Relaxed point defects in SrLa7Cr4Ru4O24 (P1)

Each is one defect in a periodic cell, named by the atoms that it adds and removes. Nearby atoms may have rearranged, and its site needn't be the most stable one. Unless it was free, the lattice is the bulk crystal's, which may come from another functional.

One O vacancy (Cr8La14O47Ru8Sr2, net moment 14 μB), relaxed in r2SCAN:
79
Lattice="-7.7991 0.0211 7.8261 7.8178 -0.0414 7.8175 -7.7154 7.9704 0.008" pbc="T T T"
O -3.6 3.599 1.919
O -7.557 7.604 1.931
La -1.705 2.079 1.958
Sr -5.592 6.099 1.978
O 0.39 2.048 3.543
O -1.992 0.282 3.6
O -3.436 6.043 3.645
O -5.799 4.278 3.664
Ru 0.013 0 3.895
Cr -7.736 3.982 3.911
Ru -3.835 3.99 3.905
Cr 0.039 3.953 3.921
O -4.174 1.925 4.228
O -1.86 3.613 4.185
O -8.046 5.931 4.245
O -5.726 7.66 4.229
La -5.958 1.818 5.839
O -7.436 3.703 5.845
O 0.406 3.678 5.822
O -11.31 7.669 5.827
O -3.471 7.772 5.84
O -0.212 0.393 5.881
La 1.862 1.78 5.893
La -2.141 1.852 5.869
O -4.031 4.384 5.882
La -9.823 5.749 5.854
La -5.99 5.844 5.855
La -2.006 5.837 5.868
O 3.632 2.008 7.499
O -4.187 2.053 7.458
O -1.92 3.627 7.536
O -9.735 3.681 7.546
O -8.057 6.039 7.459
O -0.243 6.001 7.495
O -5.795 7.617 7.51
O -13.597 7.706 7.549
Cr 0.001 -0.007 7.812
Cr 3.947 3.944 7.828
Ru -7.745 3.999 7.828
Cr -3.862 3.992 7.802
Ru 0.067 3.95 7.817
Ru -3.809 7.942 7.831
Cr 0.09 7.924 7.839
Ru -11.602 7.968 7.816
O -5.769 4.278 8.04
O 5.889 0.312 8.092
O -1.918 0.361 8.058
O 2.036 4.247 8.104
O -11.264 5.92 8.089
O -3.45 5.908 8.095
O 0.364 1.915 8.153
O -7.491 1.951 8.154
La -5.675 2.109 9.688
O -3.644 3.645 9.736
Sr -5.666 6.094 9.729
O -7.586 7.61 9.746
O 3.588 0.224 9.792
O -4.143 0.3 9.796
La -1.726 2.107 9.786
La 2.13 2.144 9.771
O -0.291 4.195 9.801
O -7.988 4.292 9.825
La -9.561 6.147 9.754
La -1.751 6.091 9.766
O 0.355 2.006 11.386
O -3.627 5.918 11.424
O -1.969 0.376 11.477
Cr -3.895 0.016 11.72
Ru -4.037 3.992 11.691
Ru -7.704 7.946 11.73
Cr -3.829 7.9 11.711
O -4.205 2.026 11.991
O -5.742 7.615 12.042
O -1.796 3.637 12.06
O -7.938 5.896 12.111
O -0.201 0.343 13.717
La -2.059 1.892 13.676
O -4.165 4.264 13.698
La -5.961 5.868 13.774
